Relaxed structures from a DFT study of Cl at the Σ7 (0001) twist grain boundary in hcp Ru

They can include metastable forms and reference structures, such as a clean host or a free molecule. Learned potentials proposed many of the starting structures, and made any amorphous part.

A slab (1 Cl and 252 Ru atoms), relaxed in r2SCAN with the first 42 atoms held:
253
Lattice="12.3917 0 0 -6.1959 10.7316 0 0 0 36.44" pbc="T T F"
Ru -0.404 1.616 17.037
Ru 4.999 2.562 17.022
Ru 7.678 3.186 17.038
Ru 5.791 5.193 17.037
Ru -1.197 6.139 17.022
Ru 1.482 6.764 17.038
Ru -0.404 8.771 17.037
Ru 4.999 9.717 17.022
Ru -4.714 10.341 17.038
Ru 4.094 0.047 17.108
Ru 6.776 0.592 17.065
Ru 9.41 1.075 17.054
Ru 2.312 2.092 17.068
Ru 10.29 3.625 17.108
Ru 0.58 4.17 17.065
Ru 3.214 4.652 17.054
Ru 8.508 5.67 17.068
Ru 4.094 7.202 17.108
Ru 6.776 7.747 17.065
Ru -2.982 8.229 17.054
Ru 2.312 9.247 17.068
Ru 2.089 3.521 19.33
Ru 8.285 7.098 19.33
Ru 2.089 10.676 19.33
Ru 5.636 0.456 19.384
Ru 2.968 0.955 19.371
Ru 0.403 1.478 19.4
Ru 10.098 1.994 19.373
Ru 7.394 2.418 19.402
Ru 4.719 3.048 19.416
Ru -0.56 4.034 19.384
Ru 9.164 4.532 19.371
Ru 6.599 5.055 19.4
Ru 3.901 5.571 19.373
Ru 1.198 5.995 19.402
Ru -1.477 6.625 19.416
Ru 5.636 7.611 19.384
Ru 2.968 8.11 19.371
Ru 0.403 8.633 19.4
Ru -2.294 9.148 19.373
Ru -4.998 9.573 19.402
Ru 4.719 10.202 19.416
Ru 8.224 0.062 6.5
Ru 10.879 0.572 6.503
Ru 1.144 1.086 6.503
Ru 3.799 1.597 6.502
Ru 6.456 2.105 6.503
Ru 9.108 2.616 6.501
Ru -0.625 3.128 6.502
Ru 2.028 3.639 6.5
Ru 4.683 4.149 6.503
Ru 7.34 4.664 6.503
Ru -2.397 5.174 6.502
Ru 0.26 5.683 6.503
Ru 2.913 6.194 6.501
Ru 5.571 6.705 6.502
Ru -4.167 7.216 6.5
Ru -1.513 7.727 6.503
Ru 1.144 8.241 6.503
Ru 3.799 8.751 6.502
Ru 6.456 9.26 6.503
Ru -3.283 9.771 6.502
Ru -0.625 10.282 6.502
Ru 4.095 0.063 8.548
Ru 6.75 0.574 8.546
Ru 9.406 1.086 8.546
Ru -0.331 1.596 8.545
Ru 2.325 2.107 8.547
Ru 4.98 2.618 8.544
Ru 7.636 3.129 8.545
Ru -2.101 3.64 8.548
Ru 0.554 4.152 8.546
Ru 3.21 4.663 8.546
Ru 5.865 5.173 8.545
Ru 8.521 5.684 8.547
Ru -1.216 6.196 8.544
Ru 1.44 6.707 8.545
Ru 4.095 7.217 8.548
Ru 6.75 7.729 8.546
Ru -2.985 8.241 8.546
Ru -0.331 8.751 8.545
Ru 2.325 9.261 8.547
Ru 4.98 9.773 8.544
Ru -4.756 10.284 8.545
Ru 8.225 0.063 10.672
Ru 10.88 0.575 10.686
Ru 1.145 1.084 10.684
Ru 3.798 1.595 10.679
Ru 6.455 2.106 10.685
Ru 9.111 2.618 10.68
Ru -0.627 3.13 10.678
Ru 2.029 3.64 10.672
Ru 4.684 4.152 10.686
Ru 7.341 4.662 10.684
Ru -2.398 5.172 10.679
Ru 0.259 5.683 10.685
Ru 2.915 6.195 10.68
Ru 5.569 6.707 10.678
Ru -4.167 7.217 10.672
Ru -1.512 7.729 10.686
Ru 1.145 8.239 10.684
Ru 3.798 8.749 10.679
Ru 6.455 9.26 10.685
Ru -3.28 9.772 10.68
Ru -0.627 10.284 10.678
Ru 4.097 0.062 12.846
Ru 6.752 0.574 12.834
Ru 9.403 1.086 12.837
Ru -0.337 1.597 12.832
Ru 2.326 2.107 12.836
Ru 4.984 2.613 12.83
Ru 7.638 3.137 12.832
Ru -2.099 3.639 12.846
Ru 0.556 4.152 12.834
Ru 3.208 4.663 12.837
Ru 5.858 5.174 12.832
Ru 8.522 5.684 12.836
Ru -1.212 6.191 12.83
Ru 1.442 6.715 12.832
Ru 4.097 7.216 12.846
Ru 6.752 7.729 12.834
Ru -2.988 8.24 12.837
Ru -0.337 8.752 12.832
Ru 2.326 9.261 12.836
Ru 4.984 9.768 12.83
Ru -4.754 10.292 12.832
Ru 8.224 0.058 14.925
Ru 2.028 3.635 14.925
Ru 8.224 7.213 14.925
Ru 10.87 0.561 14.966
Ru 1.134 1.103 14.961
Ru 3.792 1.587 14.961
Ru 6.476 2.106 14.961
Ru 9.116 2.617 14.969
Ru -0.622 3.141 14.962
Ru 4.674 4.138 14.966
Ru 7.33 4.68 14.961
Ru -2.403 5.164 14.961
Ru 0.28 5.683 14.961
Ru 2.92 6.194 14.969
Ru 5.574 6.718 14.962
Ru -1.521 7.715 14.966
Ru 1.134 8.258 14.961
Ru 3.792 8.742 14.961
Ru 6.476 9.26 14.961
Ru -3.276 9.771 14.969
Ru -0.622 10.295 14.961
Ru 1.523 0.431 21.479
Ru 11.258 0.978 21.477
Ru 8.605 1.468 21.477
Ru 5.921 1.979 21.472
Ru 3.272 2.491 21.478
Ru 0.629 3.009 21.47
Ru 10.359 3.516 21.514
Ru 7.719 4.008 21.476
Ru 5.062 4.555 21.478
Ru 2.409 5.045 21.477
Ru -0.274 5.556 21.473
Ru -2.924 6.068 21.479
Ru 6.824 6.586 21.471
Ru 4.163 7.093 21.514
Ru 1.523 7.585 21.477
Ru -1.133 8.133 21.476
Ru -3.786 8.623 21.478
Ru 5.921 9.133 21.471
Ru 3.272 9.645 21.478
Ru 0.629 10.163 21.47
Ru -2.033 10.671 21.514
Ru 5.642 0.446 23.602
Ru 2.988 0.961 23.603
Ru 0.341 1.468 23.607
Ru 10.07 1.983 23.605
Ru 7.41 2.486 23.606
Ru 4.756 3.01 23.608
Ru 2.102 3.516 23.593
Ru -0.553 4.023 23.602
Ru 9.185 4.54 23.604
Ru 6.536 5.047 23.608
Ru 3.873 5.56 23.604
Ru 1.215 6.063 23.607
Ru -1.441 6.586 23.609
Ru -4.094 7.093 23.588
Ru 5.644 7.599 23.604
Ru 2.988 8.115 23.603
Ru 0.341 8.622 23.606
Ru -2.324 9.137 23.606
Ru -4.979 9.64 23.608
Ru 4.756 10.164 23.607
Ru 2.103 10.671 23.593
Ru -1.145 8.114 25.749
Ru 5.939 9.136 25.748
Ru 1.512 0.447 25.759
Ru 11.248 0.96 25.752
Ru 8.593 1.471 25.758
Ru 5.938 1.982 25.751
Ru 3.28 2.493 25.759
Ru 0.627 3.006 25.758
Ru -2.031 3.518 25.77
Ru 7.708 4.028 25.75
Ru 5.054 4.54 25.758
Ru 2.398 5.047 25.76
Ru -0.261 5.56 25.757
Ru -2.916 6.07 25.766
Ru 6.824 6.583 25.765
Ru 4.171 7.093 25.77
Ru 1.512 7.604 25.753
Ru -3.798 8.624 25.766
Ru 3.281 9.648 25.757
Ru 0.627 10.16 25.756
Ru -2.03 10.666 25.77
Ru 5.644 0.449 27.89
Ru 2.988 0.963 27.889
Ru 0.335 1.47 27.893
Ru 10.07 1.982 27.89
Ru 7.415 2.491 27.894
Ru 4.758 3.005 27.893
Ru 2.102 3.515 27.889
Ru -0.549 4.024 27.89
Ru 9.188 4.536 27.897
Ru 6.524 5.048 27.899
Ru 3.87 5.557 27.889
Ru 1.216 6.069 27.893
Ru -1.435 6.577 27.9
Ru -4.093 7.092 27.873
Ru 5.641 7.6 27.898
Ru 2.989 8.114 27.889
Ru 0.334 8.627 27.894
Ru -2.323 9.14 27.897
Ru -4.975 9.652 27.899
Ru 4.756 10.158 27.895
Ru 2.103 10.669 27.884
Ru 1.513 0.46 29.936
Ru 11.249 0.967 29.935
Ru 8.6 1.474 29.936
Ru 5.932 1.98 29.935
Ru 3.286 2.496 29.938
Ru 0.628 3.001 29.939
Ru -2.023 3.508 29.938
Ru 7.7 3.981 29.928
Ru 5.044 4.532 29.936
Ru 2.394 5.052 29.939
Ru -0.248 5.555 29.936
Ru 4.157 7.091 29.938
Ru 1.517 7.601 29.935
Ru -1.099 8.131 29.927
Ru 5.902 9.168 29.927
Ru 3.281 9.642 29.936
Ru 0.623 10.163 29.936
Ru -2.025 10.679 29.937
Ru -2.904 6.061 29.958
Ru 6.809 6.579 29.958
Ru -3.794 8.64 29.958
Cl -4.092 7.093 31.874

A slab (1 Cl and 252 Ru atoms), relaxed in r2SCAN with the first 42 atoms held:
253
Lattice="12.3917 0 0 -6.1959 10.7316 0 0 0 36.44" pbc="T T F"
Ru -0.404 1.616 17.037
Ru 4.999 2.562 17.022
Ru 7.678 3.186 17.038
Ru 5.791 5.193 17.037
Ru -1.197 6.139 17.022
Ru 1.482 6.764 17.038
Ru -0.404 8.771 17.037
Ru 4.999 9.717 17.022
Ru -4.714 10.341 17.038
Ru 4.094 0.047 17.108
Ru 6.776 0.592 17.065
Ru 9.41 1.075 17.054
Ru 2.312 2.092 17.068
Ru 10.29 3.625 17.108
Ru 0.58 4.17 17.065
Ru 3.214 4.652 17.054
Ru 8.508 5.67 17.068
Ru 4.094 7.202 17.108
Ru 6.776 7.747 17.065
Ru -2.982 8.229 17.054
Ru 2.312 9.247 17.068
Ru 2.089 3.521 19.33
Ru 8.285 7.098 19.33
Ru 2.089 10.676 19.33
Ru 5.636 0.456 19.384
Ru 2.968 0.955 19.371
Ru 0.403 1.478 19.4
Ru 10.098 1.994 19.373
Ru 7.394 2.418 19.402
Ru 4.719 3.048 19.416
Ru -0.56 4.034 19.384
Ru 9.164 4.532 19.371
Ru 6.599 5.055 19.4
Ru 3.901 5.571 19.373
Ru 1.198 5.995 19.402
Ru -1.477 6.625 19.416
Ru 5.636 7.611 19.384
Ru 2.968 8.11 19.371
Ru 0.403 8.633 19.4
Ru -2.294 9.148 19.373
Ru -4.998 9.573 19.402
Ru 4.719 10.202 19.416
Cl 7.935 1.593 4.554
Ru 8.228 0.057 6.487
Ru 10.918 0.556 6.507
Ru 1.151 1.083 6.503
Ru 3.786 1.59 6.503
Ru 6.455 2.101 6.49
Ru 9.11 2.616 6.488
Ru -0.607 3.123 6.503
Ru 2.024 3.638 6.502
Ru 4.676 4.162 6.504
Ru 7.334 4.7 6.507
Ru -2.393 5.185 6.503
Ru 0.266 5.685 6.505
Ru 2.916 6.184 6.503
Ru 5.57 6.707 6.502
Ru -4.165 7.213 6.503
Ru -1.515 7.719 6.505
Ru 1.134 8.225 6.504
Ru 3.811 8.739 6.503
Ru 6.456 9.256 6.506
Ru -3.281 9.769 6.504
Ru -0.655 10.253 6.506
Ru 4.096 0.062 8.547
Ru 6.745 0.566 8.545
Ru 9.415 1.082 8.544
Ru -0.329 1.595 8.544
Ru 2.33 2.104 8.548
Ru 4.973 2.62 8.54
Ru 7.636 3.134 8.543
Ru -2.091 3.644 8.544
Ru 0.555 4.146 8.546
Ru 3.214 4.663 8.545
Ru 5.866 5.17 8.544
Ru 8.524 5.681 8.545
Ru -1.217 6.191 8.545
Ru 1.438 6.706 8.545
Ru 4.095 7.218 8.549
Ru -0.329 8.748 8.545
Ru 2.328 9.248 8.543
Ru 4.98 9.769 8.543
Ru -4.754 10.281 8.55
Ru 6.751 7.727 8.552
Ru -2.985 8.238 8.551
Ru 8.226 0.06 10.663
Ru 10.879 0.573 10.683
Ru 1.145 1.083 10.687
Ru 3.802 1.592 10.681
Ru 6.455 2.105 10.675
Ru 9.114 2.617 10.67
Ru -0.628 3.127 10.682
Ru 2.032 3.639 10.675
Ru 4.687 4.149 10.689
Ru 7.343 4.657 10.681
Ru -2.398 5.168 10.682
Ru 0.26 5.68 10.688
Ru 2.915 6.194 10.682
Ru 5.569 6.704 10.681
Ru -4.165 7.214 10.675
Ru -1.509 7.727 10.689
Ru 1.146 8.239 10.687
Ru 3.799 8.75 10.682
Ru 6.455 9.258 10.687
Ru -3.279 9.771 10.682
Ru -0.624 10.284 10.676
Ru 4.098 0.061 12.846
Ru 6.755 0.575 12.833
Ru 9.402 1.086 12.836
Ru -0.336 1.596 12.832
Ru 2.328 2.105 12.836
Ru 4.986 2.612 12.829
Ru 7.639 3.133 12.831
Ru -2.099 3.637 12.846
Ru 0.557 4.15 12.835
Ru 3.208 4.662 12.837
Ru 5.86 5.173 12.832
Ru 8.523 5.682 12.836
Ru -1.211 6.189 12.831
Ru 1.443 6.713 12.833
Ru 4.098 7.215 12.846
Ru 6.753 7.728 12.836
Ru -2.988 8.238 12.838
Ru -0.337 8.75 12.832
Ru 2.327 9.261 12.835
Ru 4.985 9.767 12.83
Ru -4.753 10.29 12.834
Ru 8.225 0.058 14.924
Ru 2.029 3.635 14.925
Ru 8.224 7.211 14.926
Ru 10.872 0.56 14.965
Ru 1.135 1.102 14.96
Ru 3.793 1.586 14.961
Ru 6.476 2.105 14.961
Ru 9.116 2.616 14.968
Ru -0.622 3.14 14.962
Ru 4.675 4.138 14.966
Ru 7.33 4.68 14.96
Ru -2.403 5.163 14.961
Ru 0.28 5.682 14.962
Ru 2.92 6.194 14.969
Ru 5.574 6.717 14.961
Ru -1.521 7.715 14.965
Ru 1.134 8.257 14.962
Ru 3.793 8.741 14.961
Ru 6.476 9.26 14.961
Ru -3.275 9.771 14.969
Ru -0.623 10.294 14.96
Ru 1.523 0.431 21.477
Ru 11.258 0.979 21.477
Ru 8.605 1.468 21.477
Ru 5.921 1.979 21.472
Ru 3.272 2.491 21.478
Ru 0.629 3.009 21.47
Ru 10.359 3.516 21.513
Ru 7.719 4.008 21.478
Ru 5.062 4.556 21.476
Ru 2.409 5.045 21.477
Ru -0.275 5.556 21.472
Ru -2.924 6.069 21.478
Ru 6.825 6.586 21.47
Ru 4.163 7.094 21.513
Ru 1.523 7.585 21.477
Ru -1.134 8.133 21.477
Ru -3.787 8.622 21.477
Ru 5.921 9.133 21.472
Ru 3.271 9.646 21.478
Ru 0.629 10.164 21.47
Ru -2.033 10.671 21.513
Ru 5.642 0.446 23.602
Ru 2.988 0.961 23.602
Ru 0.341 1.469 23.607
Ru 10.07 1.983 23.604
Ru 7.411 2.486 23.607
Ru 4.756 3.01 23.608
Ru 2.102 3.517 23.593
Ru -0.553 4.024 23.602
Ru 9.184 4.538 23.602
Ru 6.536 5.046 23.607
Ru 3.874 5.56 23.604
Ru 1.215 6.064 23.606
Ru -1.44 6.587 23.608
Ru -4.094 7.094 23.593
Ru 5.643 7.601 23.602
Ru 2.988 8.116 23.602
Ru 0.341 8.623 23.607
Ru -2.322 9.138 23.604
Ru -4.981 9.641 23.607
Ru 4.756 10.164 23.608
Ru 2.102 10.671 23.593
Ru 1.512 0.451 25.756
Ru 11.248 0.961 25.755
Ru 8.593 1.471 25.761
Ru 5.938 1.982 25.753
Ru 3.281 2.494 25.76
Ru 0.627 3.006 25.759
Ru -2.029 3.516 25.767
Ru 7.708 4.028 25.756
Ru 5.052 4.538 25.754
Ru 2.397 5.048 25.761
Ru -0.258 5.559 25.753
Ru -2.915 6.071 25.76
Ru 6.823 6.583 25.759
Ru 4.167 7.093 25.767
Ru 1.512 7.605 25.756
Ru -1.144 8.116 25.754
Ru -3.799 8.625 25.761
Ru 5.938 9.136 25.753
Ru 3.281 9.648 25.76
Ru 0.627 10.161 25.759
Ru -2.029 10.67 25.767
Ru 5.645 0.449 27.891
Ru 2.988 0.961 27.89
Ru 0.333 1.472 27.892
Ru 10.069 1.982 27.89
Ru 7.414 2.494 27.892
Ru 4.758 3.004 27.893
Ru 2.103 3.516 27.889
Ru -0.551 4.027 27.891
Ru 9.184 4.539 27.89
Ru 6.529 5.049 27.892
Ru 3.873 5.559 27.89
Ru 1.218 6.071 27.892
Ru -1.437 6.582 27.893
Ru -4.093 7.093 27.889
Ru 5.645 7.604 27.891
Ru 2.988 8.116 27.89
Ru 0.333 8.626 27.892
Ru -2.323 9.136 27.89
Ru -4.978 9.648 27.892
Ru 4.759 10.159 27.893
Ru 2.103 10.67 27.889
Ru 1.514 0.45 29.936
Ru 11.249 0.964 29.935
Ru 8.594 1.475 29.937
Ru 5.936 1.983 29.935
Ru 3.284 2.494 29.937
Ru 0.626 3.005 29.938
Ru -2.029 3.517 29.938
Ru 7.71 4.027 29.936
Ru 5.053 4.541 29.935
Ru 2.398 5.052 29.937
Ru -0.26 5.56 29.935
Ru -2.912 6.071 29.937
Ru 6.822 6.582 29.938
Ru 4.167 7.094 29.938
Ru 1.514 7.604 29.936
Ru -1.143 8.118 29.935
Ru -3.798 8.629 29.937
Ru 5.936 9.137 29.935
Ru 3.284 9.648 29.937
Ru 0.626 10.16 29.938
Ru -2.029 10.671 29.938

A slab (1 Cl and 251 Ru atoms), relaxed in r2SCAN with the first 42 atoms held:
252
Lattice="12.3917 0 0 -6.1959 10.7316 0 0 0 36.44" pbc="T T F"
Ru -0.404 1.616 17.037
Ru 4.999 2.562 17.022
Ru 7.678 3.186 17.038
Ru 5.791 5.193 17.037
Ru -1.197 6.139 17.022
Ru 1.482 6.764 17.038
Ru -0.404 8.771 17.037
Ru 4.999 9.717 17.022
Ru -4.714 10.341 17.038
Ru 4.094 0.047 17.108
Ru 6.776 0.592 17.065
Ru 9.41 1.075 17.054
Ru 2.312 2.092 17.068
Ru 10.29 3.625 17.108
Ru 0.58 4.17 17.065
Ru 3.214 4.652 17.054
Ru 8.508 5.67 17.068
Ru 4.094 7.202 17.108
Ru 6.776 7.747 17.065
Ru -2.982 8.229 17.054
Ru 2.312 9.247 17.068
Ru 2.089 3.521 19.33
Ru 8.285 7.098 19.33
Ru 2.089 10.676 19.33
Ru 5.636 0.456 19.384
Ru 2.968 0.955 19.371
Ru 0.403 1.478 19.4
Ru 10.098 1.994 19.373
Ru 7.394 2.418 19.402
Ru 4.719 3.048 19.416
Ru -0.56 4.034 19.384
Ru 9.164 4.532 19.371
Ru 6.599 5.055 19.4
Ru 3.901 5.571 19.373
Ru 1.198 5.995 19.402
Ru -1.477 6.625 19.416
Ru 5.636 7.611 19.384
Ru 2.968 8.11 19.371
Ru 0.403 8.633 19.4
Ru -2.294 9.148 19.373
Ru -4.998 9.573 19.402
Ru 4.719 10.202 19.416
Ru 8.225 0.06 6.501
Ru 10.88 0.57 6.504
Ru 1.145 1.084 6.503
Ru 3.8 1.595 6.502
Ru 6.457 2.103 6.504
Ru 9.11 2.614 6.502
Ru -0.623 3.126 6.502
Ru 2.03 3.637 6.501
Ru 4.684 4.147 6.504
Ru 7.341 4.662 6.503
Ru -2.396 5.172 6.502
Ru 0.261 5.681 6.504
Ru 2.914 6.191 6.502
Ru 5.572 6.703 6.502
Ru -4.166 7.214 6.501
Ru -1.512 7.724 6.504
Ru 1.145 8.239 6.503
Ru 3.8 8.749 6.502
Ru 6.457 9.258 6.504
Ru -3.282 9.769 6.502
Ru -0.623 10.28 6.502
Ru 4.096 0.061 8.549
Ru 6.751 0.573 8.547
Ru 9.407 1.084 8.546
Ru -0.33 1.594 8.545
Ru 2.326 2.105 8.547
Ru 4.981 2.617 8.544
Ru 7.637 3.127 8.545
Ru -2.1 3.638 8.549
Ru 0.555 4.15 8.547
Ru 3.212 4.662 8.546
Ru 5.866 5.171 8.545
Ru 8.522 5.682 8.547
Ru -1.215 6.194 8.544
Ru 1.441 6.705 8.545
Ru 4.096 7.215 8.549
Ru 6.751 7.727 8.547
Ru -2.984 8.239 8.546
Ru -0.33 8.749 8.545
Ru 2.326 9.259 8.547
Ru 4.981 9.771 8.545
Ru -4.755 10.282 8.545
Ru 8.226 0.061 10.673
Ru 10.881 0.573 10.687
Ru 1.146 1.083 10.684
Ru 3.799 1.593 10.679
Ru 6.456 2.104 10.685
Ru 9.112 2.616 10.68
Ru -0.626 3.128 10.679
Ru 2.03 3.638 10.673
Ru 4.685 4.151 10.686
Ru 7.342 4.66 10.684
Ru -2.397 5.17 10.679
Ru 0.26 5.682 10.685
Ru 2.916 6.193 10.68
Ru 5.57 6.705 10.679
Ru -4.166 7.215 10.673
Ru -1.511 7.728 10.686
Ru 1.146 8.237 10.684
Ru 3.799 8.748 10.679
Ru 6.456 9.259 10.685
Ru -3.28 9.77 10.68
Ru -0.626 10.283 10.679
Ru 4.097 0.061 12.846
Ru 6.753 0.573 12.835
Ru 9.404 1.085 12.837
Ru -0.337 1.596 12.832
Ru 2.327 2.106 12.836
Ru 4.985 2.612 12.83
Ru 7.639 3.136 12.832
Ru -2.098 3.638 12.846
Ru 0.557 4.15 12.835
Ru 3.208 4.662 12.837
Ru 5.859 5.173 12.832
Ru 8.523 5.683 12.836
Ru -1.211 6.19 12.831
Ru 1.443 6.713 12.832
Ru 4.097 7.215 12.846
Ru 6.753 7.728 12.835
Ru -2.988 8.239 12.837
Ru -0.337 8.75 12.832
Ru 2.327 9.26 12.836
Ru 4.985 9.767 12.83
Ru -4.753 10.291 12.832
Ru 8.225 0.058 14.926
Ru 2.029 3.635 14.926
Ru 8.224 7.212 14.925
Ru 10.871 0.561 14.966
Ru 1.135 1.103 14.961
Ru 3.793 1.586 14.96
Ru 6.476 2.105 14.961
Ru 9.116 2.616 14.968
Ru -0.622 3.14 14.962
Ru 4.675 4.138 14.966
Ru 7.33 4.68 14.961
Ru -2.403 5.164 14.961
Ru 0.28 5.682 14.962
Ru 2.92 6.194 14.969
Ru 5.574 6.717 14.962
Ru -1.521 7.715 14.966
Ru 1.134 8.257 14.961
Ru 3.793 8.741 14.961
Ru 6.476 9.259 14.961
Ru -3.276 9.771 14.969
Ru -0.622 10.294 14.962
Ru 1.523 0.433 21.478
Ru 11.258 0.979 21.476
Ru 8.605 1.469 21.476
Ru 5.922 1.98 21.471
Ru 3.269 2.494 21.479
Ru 0.629 3.009 21.468
Ru 10.358 3.517 21.514
Ru 7.721 4.009 21.48
Ru 5.062 4.556 21.477
Ru 2.409 5.046 21.477
Ru -0.273 5.556 21.485
Ru -2.923 6.067 21.477
Ru 6.826 6.586 21.468
Ru 4.162 7.093 21.513
Ru 1.522 7.585 21.477
Ru -1.133 8.134 21.475
Ru -3.785 8.622 21.476
Ru 5.921 9.134 21.47
Ru 3.271 9.644 21.476
Ru 0.629 10.161 21.472
Ru -2.032 10.67 21.512
Ru 5.644 0.446 23.601
Ru 2.991 0.962 23.601
Ru 0.343 1.47 23.604
Ru 10.07 1.984 23.603
Ru 7.413 2.487 23.605
Ru 4.756 3.011 23.605
Ru 2.102 3.518 23.606
Ru -0.555 4.025 23.602
Ru 9.189 4.539 23.617
Ru 6.538 5.046 23.606
Ru 3.874 5.559 23.605
Ru 1.213 6.062 23.607
Ru -1.439 6.586 23.608
Ru -4.091 7.093 23.589
Ru 5.645 7.601 23.598
Ru 2.988 8.116 23.602
Ru 0.34 8.622 23.623
Ru -2.319 9.139 23.604
Ru -4.981 9.643 23.602
Ru 4.756 10.162 23.604
Ru 2.104 10.671 23.591
Ru 1.514 0.456 25.748
Ru 11.254 0.96 25.748
Ru 5.94 1.984 25.747
Ru 5.052 4.54 25.748
Ru 6.829 6.58 25.748
Ru 5.943 9.136 25.745
Ru 8.593 1.474 25.752
Ru 3.28 2.499 25.76
Ru 0.621 3.013 25.761
Ru -2.023 3.514 25.776
Ru 7.713 4.029 25.761
Ru 2.393 5.054 25.764
Ru -0.259 5.56 25.773
Ru -2.909 6.076 25.768
Ru 4.169 7.096 25.765
Ru 1.513 7.595 25.757
Ru -1.145 8.107 25.758
Ru -3.793 8.627 25.754
Ru 3.282 9.649 25.755
Ru 0.63 10.157 25.76
Ru -2.025 10.669 25.762
Ru 5.65 0.454 27.885
Ru 2.998 0.962 27.881
Ru 0.335 1.468 27.889
Ru 10.073 1.961 27.878
Ru 7.417 2.492 27.89
Ru 4.76 3.003 27.888
Ru 2.098 3.522 27.895
Ru -0.548 4.06 27.895
Ru 9.187 4.54 27.901
Ru 6.527 5.05 27.886
Ru 3.883 5.567 27.889
Ru 1.18 6.059 27.905
Ru -1.409 6.561 27.902
Ru -4.102 7.109 27.875
Ru 5.668 7.6 27.88
Ru 2.997 8.119 27.888
Ru 0.336 8.619 27.899
Ru -2.328 9.141 27.89
Ru -4.976 9.659 27.882
Ru 4.758 10.15 27.883
Ru 2.107 10.684 27.886
Ru 1.513 0.477 29.927
Ru 11.271 0.94 29.919
Ru 8.621 1.516 29.929
Ru 5.94 1.984 29.931
Ru 3.29 2.498 29.937
Ru 0.647 2.951 29.92
Ru 7.661 4.007 29.933
Ru 5.024 4.538 29.928
Ru 2.452 5.065 29.917
Ru 6.868 6.574 29.927
Ru 4.192 7.113 29.927
Ru 1.567 7.629 29.918
Ru -1.157 8.176 29.919
Ru -3.808 8.644 29.923
Ru 5.938 9.141 29.929
Ru 3.27 9.624 29.929
Ru 0.626 10.164 29.939
Ru -2.006 10.648 29.932
Ru 10.344 3.503 29.957
Ru -2.931 6.071 29.956
Cl -1.798 5.026 31.8
